Relaxed structures from a DFT study of the Sc-rich antiphase boundary on (1 0 0) with displacement vector 1/2[1 -1 0] in L12 Al3Sc

They can include metastable forms and reference structures, such as a clean host or a free molecule. Learned potentials proposed many of the starting structures, and made any amorphous part.

The faulted cell (Al26Sc10), relaxed in r2SCAN:
36
Lattice="4.0866 0 -0.0002 0 4.0866 -0.0002 -0.0014 -0.0022 37.327" pbc="T T T"
Sc 0 0 0
Al 2.043 2.043 0
Al 2.043 0 2.049
Al 0 2.043 2.053
Sc -0.001 0 4.101
Al 2.043 2.043 4.093
Al 2.042 -0.001 6.142
Al 4.086 2.043 6.156
Sc 4.086 -0.001 8.144
Al 2.042 2.043 8.283
Al -0.001 2.042 10.38
Sc 2.043 4.085 10.519
Al 2.043 2.042 12.507
Al -0.001 4.085 12.522
Al 4.086 2.041 14.571
Sc 2.042 4.085 14.562
Al 2.042 2.041 16.611
Al 4.085 4.084 16.615
Al 4.085 2.041 18.663
Sc 2.042 4.084 18.663
Al 2.041 2.041 20.716
Al 4.085 4.084 20.712
Al 4.085 2.041 22.756
Sc 2.041 4.084 22.764
Al 2.041 2.041 24.82
Al 4.084 4.083 24.805
Sc 2.041 4.084 26.807
Al 4.084 2.04 26.947
Al 2.041 2.039 29.044
Sc 4.085 4.083 29.183
Al 4.085 2.039 31.17
Al 2.041 4.083 31.185
Al 2.041 2.039 33.235
Sc 4.084 4.082 33.226
Al 4.084 2.039 35.274
Al 2.041 4.082 35.278
